Relaxed crystal structures

GaAs (F-43m), relaxed in PBE:
{"group": "F-43m", "cell": {"a": 5.744}, "sites": [["Ga", "4a", 0, 0, 0], ["As", "4c", 0.25, 0.25, 0.25]]}

GaP (F-43m), relaxed in PBE:
{"group": "F-43m", "cell": {"a": 5.506}, "sites": [["Ga", "4a", 0, 0, 0], ["P", "4c", 0.25, 0.25, 0.25]]}

GaN (F-43m), relaxed in PBE:
{"group": "F-43m", "cell": {"a": 4.548}, "sites": [["Ga", "4a", 0, 0, 0], ["N", "4c", 0.25, 0.25, 0.25]]}

AgI (F-43m), relaxed in PBE:
{"group": "F-43m", "cell": {"a": 6.628}, "sites": [["Ag", "4a", 0, 0, 0], ["I", "4c", 0.25, 0.25, 0.25]]}
